Relaxed structures from a DFT study of an adlayer of CH on Si-terminated IrSi(011) (axes b < a < c)

They can include metastable forms and reference structures, such as a clean host or a free molecule. Learned potentials proposed many of the starting structures, and made any amorphous part.

A slab (C16H16Ir48Si48), relaxed in rev-vdW-DF2 with the first 48 atoms held:
128
Lattice="13.176 0 0 -5.5698 11.9409 0 0 0 22.5" pbc="T T F"
Si 6.923 2.416 6
Si -0.296 2.818 6
Si 2.237 5.401 6
Si 8.194 5.803 6
Si -2.449 8.386 6
Si 3.507 8.788 6
Si 6.04 11.371 6
Si -1.179 11.774 6
Ir 0.398 0.6 6.788
Ir 4.62 2.107 6.788
Ir 8.888 3.585 6.788
Ir -0.066 5.092 6.788
Ir 4.201 6.571 6.788
Ir 8.423 8.078 6.788
Ir -0.485 9.556 6.788
Ir 3.737 11.063 6.788
Ir 6.696 0.194 7.05
Ir 10.963 1.672 7.05
Ir 2.009 3.179 7.05
Ir 6.277 4.657 7.05
Ir -2.677 6.164 7.05
Ir 1.59 7.643 7.05
Ir 5.812 9.15 7.05
Ir -3.096 10.628 7.05
Si 2.703 0.961 7.837
Si 8.66 1.364 7.837
Si 11.193 3.947 7.837
Si 3.973 4.349 7.837
Si 6.506 6.932 7.837
Si -0.713 7.334 7.837
Si 1.82 9.917 7.837
Si 7.777 10.319 7.837
Si 12.434 0.724 8.916
Si 5.215 1.126 8.916
Si 7.747 3.709 8.916
Si 0.528 4.111 8.916
Si 3.061 6.694 8.916
Si 9.018 7.096 8.916
Si -1.625 9.68 8.916
Si 4.331 10.082 8.916
Ir 10.131 0.415 9.704
Ir 1.222 1.894 9.704
Ir 5.444 3.401 9.704
Ir 9.712 4.879 9.704
Ir 0.758 6.386 9.704
Ir 5.025 7.864 9.704
Ir -3.929 9.371 9.704
Ir 0.339 10.849 9.704
Ir 7.518 1.5 9.884
Ir 11.771 2.919 9.888
Ir 2.831 4.5 9.945
Ir -1.866 7.457 9.918
Ir 6.647 10.46 9.913
Ir -2.243 11.93 9.936
Ir 7.124 5.958 9.999
Ir 2.404 8.898 9.992
Si -1.203 5.266 10.532
Si 3.478 2.308 10.65
Si 2.608 11.234 10.643
Si 4.843 5.625 10.745
Si 7.321 8.289 10.681
Si 9.394 2.671 10.825
Si -4.576 11.57 10.795
Si 0.098 8.51 10.938
Si 0.026 1.771 11.781
Si 6.032 2.415 11.774
Si 8.4 4.832 11.836
Si 1.296 5.296 11.798
Si 5.07 11.219 11.759
Si 3.852 7.754 11.949
Si -3.135 8.206 11.861
Si -0.724 10.777 11.933
Ir -0.57 3.968 12.341
Ir 10.436 5.818 12.327
Ir 6.873 0.212 12.427
Ir 10.849 1.682 12.387
Ir -3.116 10.62 12.421
Ir 4.182 1.054 12.491
Ir 2.032 2.993 12.473
Ir 5.924 9.018 12.477
Ir 7.995 7.091 12.568
Ir 3.193 9.943 12.55
Ir 6.174 4.697 12.677
Ir 3.526 5.479 12.684
Ir 1.285 7.483 12.768
Ir 7.174 11.654 12.959
Ir 8.07 2.721 13.096
Ir -1.169 8.877 13.432
C 0.793 1.409 13.701
C 0.284 10.733 13.693
Si -0.403 6.016 13.758
Si 2.355 0.535 13.893
Si 10.926 3.552 13.929
C 9.306 4.327 13.877
C -1.952 6.991 13.895
C 3.14 3.83 13.993
Si 6.081 7.261 14.028
C 11.091 0.424 14.122
C 7.941 0.909 14.121
C 4.983 5.803 14.103
C 7.08 9.955 14.088
Si 4.601 2.689 14.241
Si 8.556 8.85 14.246
Si 3.787 11.661 14.204
C 6.382 3.35 14.289
Si 1.527 9.543 14.33
C -2.905 9.624 14.341
H 0.284 1.942 14.507
C -0.63 4.34 14.522
H -0.204 11.31 14.479
C 0.41 8.132 14.616
H 8.861 4.945 14.658
C 3.853 1.111 14.818
H -2.54 6.947 14.822
C 7.748 7.311 14.837
C 3.213 10.029 14.834
H 2.587 4.167 14.888
H 7.303 0.906 15.02
H 11.437 0.914 15.05
H 6.476 10.036 15.005
H 0.136 3.815 15.101
H 4.859 5.323 15.085
H 6.689 3.852 15.222
H -2.728 10.254 15.232
H 3.891 9.3 15.294
H 4.428 0.386 15.403
H 8.197 6.512 15.435
H 0.269 7.505 15.506

A slab (C16H16Ir48Si48), relaxed in rev-vdW-DF2 with the first 48 atoms held:
128
Lattice="13.176 0 0 -5.5698 11.9409 0 0 0 22.5" pbc="T T F"
Si 6.923 2.416 6
Si -0.296 2.818 6
Si 2.237 5.401 6
Si 8.194 5.803 6
Si -2.449 8.386 6
Si 3.507 8.788 6
Si 6.04 11.371 6
Si -1.179 11.774 6
Ir 0.398 0.6 6.788
Ir 4.62 2.107 6.788
Ir 8.888 3.585 6.788
Ir -0.066 5.092 6.788
Ir 4.201 6.571 6.788
Ir 8.423 8.078 6.788
Ir -0.485 9.556 6.788
Ir 3.737 11.063 6.788
Ir 6.696 0.194 7.05
Ir 10.963 1.672 7.05
Ir 2.009 3.179 7.05
Ir 6.277 4.657 7.05
Ir -2.677 6.164 7.05
Ir 1.59 7.643 7.05
Ir 5.812 9.15 7.05
Ir -3.096 10.628 7.05
Si 2.703 0.961 7.837
Si 8.66 1.364 7.837
Si 11.193 3.947 7.837
Si 3.973 4.349 7.837
Si 6.506 6.932 7.837
Si -0.713 7.334 7.837
Si 1.82 9.917 7.837
Si 7.777 10.319 7.837
Si 12.434 0.724 8.916
Si 5.215 1.126 8.916
Si 7.747 3.709 8.916
Si 0.528 4.111 8.916
Si 3.061 6.694 8.916
Si 9.018 7.096 8.916
Si -1.625 9.68 8.916
Si 4.331 10.082 8.916
Ir 10.131 0.415 9.704
Ir 1.222 1.894 9.704
Ir 5.444 3.401 9.704
Ir 9.712 4.879 9.704
Ir 0.758 6.386 9.704
Ir 5.025 7.864 9.704
Ir -3.929 9.371 9.704
Ir 0.339 10.849 9.704
Ir 7.537 1.506 9.922
Ir -1.373 2.955 9.923
Ir 2.851 4.491 9.921
Ir 7.117 5.94 9.923
Ir -1.836 7.477 9.921
Ir 2.43 8.926 9.924
Ir 6.654 10.462 9.921
Ir -2.256 11.911 9.924
Si 3.47 2.299 10.638
Si -1.216 5.284 10.637
Si 7.273 8.269 10.637
Si 2.587 11.254 10.638
Si 9.457 2.649 10.791
Si 4.771 5.634 10.791
Si 0.084 8.619 10.792
Si -4.602 11.604 10.791
Si 5.994 2.247 11.758
Si 1.308 5.232 11.758
Si -3.378 8.218 11.758
Si 5.111 11.203 11.758
Si 0.067 1.768 11.898
Si 8.557 4.753 11.899
Si 3.87 7.738 11.898
Si -0.817 10.724 11.897
Ir 10.873 1.625 12.377
Ir 6.186 4.61 12.377
Ir 1.5 7.596 12.377
Ir -3.187 10.581 12.377
Ir 4.139 0.988 12.464
Ir 2.073 2.977 12.451
Ir -0.547 3.973 12.463
Ir -2.613 5.962 12.451
Ir 7.943 6.958 12.463
Ir 5.876 8.947 12.451
Ir 3.256 9.943 12.463
Ir 1.189 11.932 12.452
Ir 8.039 2.575 12.986
Ir 3.353 5.561 12.986
Ir -1.334 8.546 12.987
Ir 7.156 11.531 12.986
C 0.74 1.206 13.805
C 9.23 4.19 13.805
C 4.544 7.176 13.805
C -0.142 10.162 13.805
Si 2.37 0.452 13.922
Si 10.86 3.438 13.921
Si 6.173 6.423 13.921
Si 1.486 9.408 13.921
C 11.045 0.346 14.118
C 7.864 0.845 14.091
C 6.359 3.331 14.119
C 3.179 3.83 14.09
C 1.673 6.316 14.119
C -1.508 6.815 14.09
C -3.014 9.302 14.119
C 6.982 9.8 14.09
Si 4.595 2.665 14.177
Si -0.091 5.65 14.176
Si 8.398 8.635 14.176
Si 3.712 11.62 14.176
H 0.253 1.756 14.608
H 8.743 4.741 14.608
H 4.057 7.727 14.607
H -0.629 10.713 14.607
C 3.936 1.038 14.743
C -0.75 4.023 14.743
C 7.74 7.008 14.742
C 3.053 9.993 14.743
H 11.393 0.83 15.048
H 7.225 0.891 14.987
H 6.707 3.815 15.048
H 2.538 3.876 14.985
H 2.02 6.8 15.048
H -2.148 6.861 14.986
H -2.667 9.786 15.049
H 6.342 9.847 14.986
H 4.588 0.341 15.278
H -0.097 3.326 15.277
H 8.393 6.311 15.277
H 3.705 9.296 15.277

A slab (C17H17Ir48Si48), relaxed in rev-vdW-DF2 with the first 48 atoms held:
130
Lattice="13.176 0 0 -5.5698 11.9409 0 0 0 22.5" pbc="T T F"
Si 6.923 2.416 6
Si -0.296 2.818 6
Si 2.237 5.401 6
Si 8.194 5.803 6
Si -2.449 8.386 6
Si 3.507 8.788 6
Si 6.04 11.371 6
Si -1.179 11.774 6
Ir 0.398 0.6 6.788
Ir 4.62 2.107 6.788
Ir 8.888 3.585 6.788
Ir -0.066 5.092 6.788
Ir 4.201 6.571 6.788
Ir 8.423 8.078 6.788
Ir -0.485 9.556 6.788
Ir 3.737 11.063 6.788
Ir 6.696 0.194 7.05
Ir 10.963 1.672 7.05
Ir 2.009 3.179 7.05
Ir 6.277 4.657 7.05
Ir -2.677 6.164 7.05
Ir 1.59 7.643 7.05
Ir 5.812 9.15 7.05
Ir -3.096 10.628 7.05
Si 2.703 0.961 7.837
Si 8.66 1.364 7.837
Si 11.193 3.947 7.837
Si 3.973 4.349 7.837
Si 6.506 6.932 7.837
Si -0.713 7.334 7.837
Si 1.82 9.917 7.837
Si 7.777 10.319 7.837
Si 12.434 0.724 8.916
Si 5.215 1.126 8.916
Si 7.747 3.709 8.916
Si 0.528 4.111 8.916
Si 3.061 6.694 8.916
Si 9.018 7.096 8.916
Si -1.625 9.68 8.916
Si 4.331 10.082 8.916
Ir 10.131 0.415 9.704
Ir 1.222 1.894 9.704
Ir 5.444 3.401 9.704
Ir 9.712 4.879 9.704
Ir 0.758 6.386 9.704
Ir 5.025 7.864 9.704
Ir -3.929 9.371 9.704
Ir 0.339 10.849 9.704
Ir 7.522 1.512 9.881
Ir 11.79 2.952 9.912
Ir 2.85 4.51 9.95
Ir -1.837 7.47 9.933
Ir 6.663 10.471 9.944
Ir -2.24 11.925 9.925
Ir 7.11 5.954 10.014
Ir 2.417 8.909 10.044
Si 3.489 2.306 10.636
Si -1.209 5.276 10.607
Si 7.301 8.279 10.695
Si 2.595 11.26 10.656
Si 9.392 2.688 10.816
Si 4.801 5.62 10.829
Si -4.537 11.565 10.799
Si 0.13 8.495 10.953
Si 1.252 5.295 11.748
Si 5.092 11.235 11.748
Si 0.05 1.782 11.812
Si 6.029 2.463 11.777
Si -3.313 8.206 11.771
Si 8.456 4.857 11.89
Si 3.914 7.795 11.927
Si -0.698 10.77 11.881
Ir 10.864 1.673 12.346
Ir 2.045 2.947 12.447
Ir -0.573 3.964 12.445
Ir -2.661 5.932 12.413
Ir -3.029 10.535 12.396
Ir 6.889 0.269 12.459
Ir 4.211 1.043 12.47
Ir 5.946 9.034 12.537
Ir 7.947 7.065 12.593
Ir 3.245 10.01 12.558
Ir 6.121 4.751 12.7
Ir 1.581 7.594 12.759
Ir 7.199 11.614 12.913
Ir 3.374 5.471 12.957
Ir 8.051 2.76 13.098
Ir -1.061 8.662 13.306
C 0.276 10.741 13.611
C 0.87 1.323 13.688
C 9.33 4.443 13.816
Si 2.432 0.451 13.887
Si 10.813 3.436 13.918
C -1.571 6.752 14.019
C 11.159 0.449 14.105
C 7.977 0.954 14.137
C 3.13 3.712 14.054
Si 6.063 7.265 14.094
C 7.186 9.939 14.091
Si 4.63 2.629 14.246
Si -0.116 5.561 14.175
C 4.977 5.796 14.213
C 1.736 6.061 14.195
Si 8.61 8.752 14.246
C -2.804 9.425 14.249
Si 3.845 11.731 14.195
C 6.379 3.357 14.293
Si 1.567 9.655 14.305
H -0.353 11.206 14.37
H 0.387 1.817 14.528
C 0.501 8.221 14.539
H 8.901 5.002 14.649
C 3.908 1.042 14.84
C -0.8 3.963 14.752
C 3.245 10.12 14.842
H -2.177 6.815 14.94
C 7.73 7.276 14.894
H 11.534 0.955 15.012
H 2.531 3.807 14.975
H 6.619 10.052 15.029
H 7.36 0.946 15.051
H -2.551 10.017 15.147
H 6.678 3.854 15.231
H 4.939 5.304 15.197
H 2.134 6.397 15.166
H -0.156 3.255 15.28
H 3.9 9.377 15.314
H 4.503 0.326 15.418
H 0.405 7.555 15.403
H 8.138 6.463 15.503

A slab (C17H17Ir48Si48), relaxed in rev-vdW-DF2 with the first 48 atoms held:
130
Lattice="13.176 0 0 -5.5698 11.9409 0 0 0 22.5" pbc="T T F"
Si 6.923 2.416 6
Si -0.296 2.818 6
Si 2.237 5.401 6
Si 8.194 5.803 6
Si -2.449 8.386 6
Si 3.507 8.788 6
Si 6.04 11.371 6
Si -1.179 11.774 6
Ir 0.398 0.6 6.788
Ir 4.62 2.107 6.788
Ir 8.888 3.585 6.788
Ir -0.066 5.092 6.788
Ir 4.201 6.571 6.788
Ir 8.423 8.078 6.788
Ir -0.485 9.556 6.788
Ir 3.737 11.063 6.788
Ir 6.696 0.194 7.05
Ir 10.963 1.672 7.05
Ir 2.009 3.179 7.05
Ir 6.277 4.657 7.05
Ir -2.677 6.164 7.05
Ir 1.59 7.643 7.05
Ir 5.812 9.15 7.05
Ir -3.096 10.628 7.05
Si 2.703 0.961 7.837
Si 8.66 1.364 7.837
Si 11.193 3.947 7.837
Si 3.973 4.349 7.837
Si 6.506 6.932 7.837
Si -0.713 7.334 7.837
Si 1.82 9.917 7.837
Si 7.777 10.319 7.837
Si 12.434 0.724 8.916
Si 5.215 1.126 8.916
Si 7.747 3.709 8.916
Si 0.528 4.111 8.916
Si 3.061 6.694 8.916
Si 9.018 7.096 8.916
Si -1.625 9.68 8.916
Si 4.331 10.082 8.916
Ir 10.131 0.415 9.704
Ir 1.222 1.894 9.704
Ir 5.444 3.401 9.704
Ir 9.712 4.879 9.704
Ir 0.758 6.386 9.704
Ir 5.025 7.864 9.704
Ir -3.929 9.371 9.704
Ir 0.339 10.849 9.704
Ir 7.529 1.501 9.884
Ir 11.799 2.949 9.906
Ir 2.857 4.508 9.926
Ir 7.118 5.96 9.947
Ir -1.841 7.468 9.919
Ir 6.663 10.47 9.946
Ir -2.247 11.923 9.941
Ir 2.403 8.915 10.017
Si 3.479 2.308 10.639
Si -1.201 5.274 10.598
Si 7.278 8.284 10.672
Si 2.603 11.252 10.653
Si 9.427 2.658 10.793
Si 4.761 5.666 10.809
Si -4.552 11.568 10.815
Si 0.084 8.54 10.91
Si 6.022 2.34 11.744
Si 8.518 4.815 11.843
Si 1.302 5.316 11.764
Si -3.309 8.23 11.772
Si 5.079 11.186 11.758
Si 0.096 1.757 11.887
Si 3.807 7.808 11.914
Si -0.777 10.775 11.866
Ir 10.889 1.629 12.329
Ir 6.827 0.192 12.434
Ir 2.087 3.037 12.435
Ir -0.541 3.963 12.428
Ir 6.181 4.673 12.419
Ir -2.637 5.943 12.399
Ir -3.099 10.548 12.447
Ir 4.16 1.047 12.488
Ir 7.959 7.015 12.51
Ir 5.854 8.954 12.498
Ir 3.197 10.016 12.568
Ir 1.459 7.614 12.693
Ir 8.08 2.7 13.028
Ir 3.364 5.597 12.992
Ir 7.167 11.522 12.953
Ir -1.163 8.682 13.305
C 0.147 10.724 13.631
C 0.751 1.208 13.765
C 9.321 4.355 13.755
C 4.567 7.273 13.802
Si 2.394 0.496 13.929
Si 10.846 3.41 13.872
Si 6.18 6.485 13.963
C -1.596 6.749 14.031
C 11.112 0.406 14.1
C 7.909 0.949 14.106
C 3.206 3.836 14.063
C 7.007 9.821 14.107
Si 4.642 2.697 14.197
C 6.393 3.409 14.17
Si -0.121 5.582 14.164
C 1.714 6.118 14.214
Si 8.45 8.674 14.226
Si 3.779 11.737 14.186
C -2.958 9.382 14.259
Si 1.493 9.686 14.289
H -0.466 11.198 14.395
C 0.44 8.234 14.502
H 0.257 1.747 14.571
H 8.878 4.894 14.59
H 4.065 7.813 14.606
C -0.786 3.969 14.725
C 3.894 1.125 14.832
C 7.738 7.065 14.803
H -2.211 6.785 14.947
C 3.14 10.17 14.884
H 11.49 0.906 15.009
H 7.291 0.978 15.018
H 2.571 3.852 14.963
H 6.393 9.902 15.018
H 6.713 3.91 15.101
H 2.083 6.524 15.17
H -2.729 9.944 15.183
H -0.13 3.277 15.26
H 8.369 6.349 15.341
H 4.501 0.421 15.413
H 0.345 7.581 15.376
H 3.782 9.465 15.422

A slab (C17H17Ir48Si48), relaxed in rev-vdW-DF2 with the first 48 atoms held:
130
Lattice="13.176 0 0 -5.5698 11.9409 0 0 0 22.5" pbc="T T F"
Si 6.923 2.416 6
Si -0.296 2.818 6
Si 2.237 5.401 6
Si 8.194 5.803 6
Si -2.449 8.386 6
Si 3.507 8.788 6
Si 6.04 11.371 6
Si -1.179 11.774 6
Ir 0.398 0.6 6.788
Ir 4.62 2.107 6.788
Ir 8.888 3.585 6.788
Ir -0.066 5.092 6.788
Ir 4.201 6.571 6.788
Ir 8.423 8.078 6.788
Ir -0.485 9.556 6.788
Ir 3.737 11.063 6.788
Ir 6.696 0.194 7.05
Ir 10.963 1.672 7.05
Ir 2.009 3.179 7.05
Ir 6.277 4.657 7.05
Ir -2.677 6.164 7.05
Ir 1.59 7.643 7.05
Ir 5.812 9.15 7.05
Ir -3.096 10.628 7.05
Si 2.703 0.961 7.837
Si 8.66 1.364 7.837
Si 11.193 3.947 7.837
Si 3.973 4.349 7.837
Si 6.506 6.932 7.837
Si -0.713 7.334 7.837
Si 1.82 9.917 7.837
Si 7.777 10.319 7.837
Si 12.434 0.724 8.916
Si 5.215 1.126 8.916
Si 7.747 3.709 8.916
Si 0.528 4.111 8.916
Si 3.061 6.694 8.916
Si 9.018 7.096 8.916
Si -1.625 9.68 8.916
Si 4.331 10.082 8.916
Ir 10.131 0.415 9.704
Ir 1.222 1.894 9.704
Ir 5.444 3.401 9.704
Ir 9.712 4.879 9.704
Ir 0.758 6.386 9.704
Ir 5.025 7.864 9.704
Ir -3.929 9.371 9.704
Ir 0.339 10.849 9.704
Ir 2.833 4.493 9.931
Ir -1.834 7.486 9.932
Ir 6.635 10.464 9.879
Ir -2.271 11.921 9.929
Ir 7.538 1.494 9.955
Ir 11.781 2.966 10.008
Ir 7.115 5.94 10.005
Ir 2.446 8.951 9.96
Si 3.463 2.308 10.638
Si 7.316 8.26 10.617
Si -1.215 5.296 10.687
Si 9.468 2.637 10.84
Si 4.804 5.605 10.785
Si 0.127 8.603 10.79
Si 2.672 11.206 10.752
Si -4.657 11.635 10.823
Si 5.947 2.296 11.739
Si 1.241 5.239 11.749
Si 3.916 7.774 11.797
Si -3.399 8.251 11.763
Si -0.841 10.787 11.794
Si 5.122 11.442 11.82
Si -0.051 1.899 11.852
Si 8.553 4.836 11.918
Ir 1.585 7.591 12.418
Ir 6.073 9.242 12.419
Ir -3.174 10.64 12.386
Ir 4.13 1.02 12.477
Ir 2.007 2.962 12.458
Ir -2.595 6.065 12.514
Ir 1.195 11.9 12.456
Ir -0.608 4.074 12.597
Ir 6.162 4.635 12.573
Ir 7.87 7.028 12.577
Ir 10.768 1.8 12.744
Ir 3.432 9.903 12.796
Ir 3.443 5.544 12.911
Ir -1.261 8.651 12.931
Ir 8.026 2.556 12.963
Ir 7.169 11.815 13.096
C -0.074 10.347 13.656
C 0.857 1.498 13.82
Si 2.35 0.498 13.946
Si 1.43 9.422 13.928
C 3.124 3.796 14.035
C 7.757 0.816 14.089
Si 10.693 4.326 14.107
C 5.126 5.699 14.084
C 1.859 6.35 14.137
C -1.336 6.957 14.078
Si 5.926 7.34 14.142
C 4.882 8.895 14.095
C -2.833 9.391 14.137
C 7.295 10.034 14.059
Si 4.584 2.653 14.208
C 9.616 2.855 14.236
C 6.377 3.275 14.163
Si 0.079 5.757 14.225
Si 8.601 8.753 14.175
C 11.026 0.42 14.347
Si 3.66 11.662 14.391
H -0.585 10.849 14.473
H 0.419 2.06 14.646
C 3.918 1.042 14.779
C 7.671 7.309 14.804
C -0.813 4.301 14.894
H 5.126 9.567 14.927
H 7.106 0.942 14.968
H 2.541 3.946 14.958
H 2.273 6.835 15.037
H -1.906 7.073 15.014
H -2.474 9.9 15.048
C 2.795 10.084 15.008
H 6.748 10.083 15.011
H 6.75 3.743 15.088
H 5.081 5.201 15.068
H 9.565 2.372 15.224
H 4.56 0.337 15.315
H 11.351 0.94 15.265
H 8.077 6.454 15.355
H -0.427 3.482 15.509
H 3.291 9.354 15.654

A slab (C17H17Ir48Si48), relaxed in rev-vdW-DF2 with the first 48 atoms held:
130
Lattice="13.176 0 0 -5.5698 11.9409 0 0 0 22.5" pbc="T T F"
Si 6.923 2.416 6
Si -0.296 2.818 6
Si 2.237 5.401 6
Si 8.194 5.803 6
Si -2.449 8.386 6
Si 3.507 8.788 6
Si 6.04 11.371 6
Si -1.179 11.774 6
Ir 0.398 0.6 6.788
Ir 4.62 2.107 6.788
Ir 8.888 3.585 6.788
Ir -0.066 5.092 6.788
Ir 4.201 6.571 6.788
Ir 8.423 8.078 6.788
Ir -0.485 9.556 6.788
Ir 3.737 11.063 6.788
Ir 6.696 0.194 7.05
Ir 10.963 1.672 7.05
Ir 2.009 3.179 7.05
Ir 6.277 4.657 7.05
Ir -2.677 6.164 7.05
Ir 1.59 7.643 7.05
Ir 5.812 9.15 7.05
Ir -3.096 10.628 7.05
Si 2.703 0.961 7.837
Si 8.66 1.364 7.837
Si 11.193 3.947 7.837
Si 3.973 4.349 7.837
Si 6.506 6.932 7.837
Si -0.713 7.334 7.837
Si 1.82 9.917 7.837
Si 7.777 10.319 7.837
Si 12.434 0.724 8.916
Si 5.215 1.126 8.916
Si 7.747 3.709 8.916
Si 0.528 4.111 8.916
Si 3.061 6.694 8.916
Si 9.018 7.096 8.916
Si -1.625 9.68 8.916
Si 4.331 10.082 8.916
Ir 10.131 0.415 9.704
Ir 1.222 1.894 9.704
Ir 5.444 3.401 9.704
Ir 9.712 4.879 9.704
Ir 0.758 6.386 9.704
Ir 5.025 7.864 9.704
Ir -3.929 9.371 9.704
Ir 0.339 10.849 9.704
Ir 7.516 1.49 9.877
Ir 11.779 2.932 9.893
Ir -1.868 7.445 9.908
Ir 6.651 10.466 9.93
Ir -2.243 11.929 9.93
Ir 2.861 4.519 9.957
Ir 7.119 5.968 10.015
Ir 2.403 8.893 10.034
Si -1.2 5.269 10.549
Si 3.476 2.315 10.638
Si 7.322 8.297 10.696
Si 2.613 11.229 10.659
Si 9.389 2.679 10.809
Si 4.802 5.655 10.777
Si -4.572 11.584 10.793
Si 0.094 8.479 10.985
Si 0.054 1.794 11.814
Si 6.012 2.396 11.758
Si 8.391 4.852 11.847
Si 1.268 5.325 11.769
Si -3.119 8.212 11.848
Si 5.067 11.215 11.768
Si 3.982 7.827 11.936
Si -0.719 10.786 11.897
Ir 10.437 5.829 12.33
Ir 6.874 0.215 12.412
Ir 10.849 1.675 12.356
Ir -0.582 3.975 12.373
Ir -3.106 10.615 12.406
Ir 4.165 1.049 12.475
Ir 2.045 3.041 12.452
Ir 5.984 9.063 12.541
Ir 6.121 4.705 12.617
Ir 8.027 7.117 12.578
Ir 3.192 9.95 12.596
Ir 3.505 5.606 13.028
Ir 7.188 11.669 12.956
Ir 8.044 2.721 13.057
Ir 1.326 7.37 13.18
Ir -1.127 8.888 13.412
C 0.813 1.421 13.727
C 0.292 10.745 13.659
C 9.273 4.341 13.842
Si 2.362 0.528 13.896
Si 10.861 3.506 13.904
Si -0.508 5.935 13.863
C -1.973 7.014 13.916
C 11.109 0.446 14.113
C 7.947 0.918 14.102
C 3.125 3.79 14.073
Si 6.175 7.308 14.096
C 7.148 10.008 14.144
Si 4.6 2.656 14.229
C 6.377 3.32 14.237
C 5.21 5.755 14.187
Si 3.804 11.69 14.215
Si 8.625 8.904 14.259
C -2.837 9.665 14.343
C 2.501 6.465 14.399
Si 1.505 9.61 14.428
H -0.24 11.32 14.418
H 0.319 1.941 14.549
C -0.731 4.257 14.585
H 8.83 4.936 14.643
C 3.866 1.08 14.825
H -2.606 7.027 14.813
C 0.286 8.304 14.817
C 7.857 7.352 14.855
C 3.214 10.079 14.88
H 7.308 0.929 15.001
H 11.459 0.955 15.03
H 2.524 3.874 14.997
H 6.563 10.099 15.072
H 0.02 3.732 15.182
H 6.696 3.832 15.16
H 5.14 5.261 15.167
H -2.647 10.31 15.22
H 4.44 0.352 15.407
H 8.33 6.56 15.444
H 3.887 9.354 15.355
H 2.597 6.478 15.497
H 0.074 7.689 15.7

A slab (C18H18Ir48Si48), relaxed in rev-vdW-DF2 with the first 48 atoms held:
132
Lattice="13.176 0 0 -5.5698 11.9409 0 0 0 22.5" pbc="T T F"
Si 6.923 2.416 6
Si -0.296 2.818 6
Si 2.237 5.401 6
Si 8.194 5.803 6
Si -2.449 8.386 6
Si 3.507 8.788 6
Si 6.04 11.371 6
Si -1.179 11.774 6
Ir 0.398 0.6 6.788
Ir 4.62 2.107 6.788
Ir 8.888 3.585 6.788
Ir -0.066 5.092 6.788
Ir 4.201 6.571 6.788
Ir 8.423 8.078 6.788
Ir -0.485 9.556 6.788
Ir 3.737 11.063 6.788
Ir 6.696 0.194 7.05
Ir 10.963 1.672 7.05
Ir 2.009 3.179 7.05
Ir 6.277 4.657 7.05
Ir -2.677 6.164 7.05
Ir 1.59 7.643 7.05
Ir 5.812 9.15 7.05
Ir -3.096 10.628 7.05
Si 2.703 0.961 7.837
Si 8.66 1.364 7.837
Si 11.193 3.947 7.837
Si 3.973 4.349 7.837
Si 6.506 6.932 7.837
Si -0.713 7.334 7.837
Si 1.82 9.917 7.837
Si 7.777 10.319 7.837
Si 12.434 0.724 8.916
Si 5.215 1.126 8.916
Si 7.747 3.709 8.916
Si 0.528 4.111 8.916
Si 3.061 6.694 8.916
Si 9.018 7.096 8.916
Si -1.625 9.68 8.916
Si 4.331 10.082 8.916
Ir 10.131 0.415 9.704
Ir 1.222 1.894 9.704
Ir 5.444 3.401 9.704
Ir 9.712 4.879 9.704
Ir 0.758 6.386 9.704
Ir 5.025 7.864 9.704
Ir -3.929 9.371 9.704
Ir 0.339 10.849 9.704
Ir 7.539 1.496 9.919
Ir 2.838 4.507 9.936
Ir -1.84 7.483 9.912
Ir 6.647 10.474 9.9
Ir -2.265 11.926 9.938
Ir 11.781 2.961 9.993
Ir 7.12 5.955 10.012
Ir 2.422 8.932 10.054
Si 3.468 2.314 10.637
Si -1.202 5.295 10.648
Si 7.32 8.272 10.64
Si 9.449 2.656 10.813
Si 4.803 5.636 10.782
Si 2.685 11.197 10.779
Si -4.604 11.6 10.838
Si 0.113 8.542 10.895
Si 5.955 2.348 11.725
Si -0.024 1.894 11.828
Si 1.249 5.314 11.755
Si 3.883 7.835 11.821
Si -3.378 8.273 11.758
Si -0.784 10.814 11.806
Si 5.121 11.433 11.831
Si 8.562 4.874 11.898
Ir 6.823 0.121 12.418
Ir 2.02 2.995 12.45
Ir 6.04 9.225 12.436
Ir -3.081 10.587 12.437
Ir 4.141 1.055 12.485
Ir -2.565 6.108 12.48
Ir -0.596 4.071 12.554
Ir 6.162 4.674 12.572
Ir 7.893 7.047 12.597
Ir 10.786 1.819 12.681
Ir 1.573 7.585 12.669
Ir 8.053 2.655 12.95
Ir 3.456 5.526 12.899
Ir 3.424 9.952 12.956
Ir 7.207 11.817 13.077
Ir -1.034 8.719 13.229
C 0.046 10.68 13.616
C 0.888 1.513 13.773
Si 2.38 0.515 13.95
C 3.151 3.782 14.027
C 7.342 10.035 14.033
C 7.832 0.923 14.064
Si 10.717 4.334 14.057
C 5.133 5.743 14.075
C -1.394 6.842 14.07
Si 4.619 2.658 14.217
C 9.643 2.882 14.201
C 6.397 3.325 14.168
Si 0.09 5.655 14.233
C 1.916 6.154 14.195
Si 5.936 7.384 14.168
Si 8.666 8.764 14.188
C 4.876 8.929 14.172
C -2.755 9.422 14.247
C 11.155 0.515 14.341
Si 1.471 9.831 14.323
H -0.598 11.174 14.335
C 0.595 8.259 14.427
Si 3.797 11.848 14.385
H 0.444 2.061 14.606
C 7.691 7.338 14.816
C 3.89 1.096 14.858
C -0.829 4.234 14.894
H 7.193 1.033 14.956
H 2.572 3.909 14.956
H -1.933 6.969 15.024
H 5.169 9.594 14.992
H 6.807 10.103 14.992
H 6.756 3.801 15.095
H 5.085 5.246 15.06
H 2.336 6.588 15.117
H 11.515 1.083 15.215
H 9.612 2.403 15.193
H -2.508 10.002 15.154
C 2.95 10.41 15.197
H 0.488 7.638 15.326
H 4.5 0.392 15.435
H 8.088 6.473 15.36
H -0.493 3.384 15.493
H 3.41 9.688 15.879
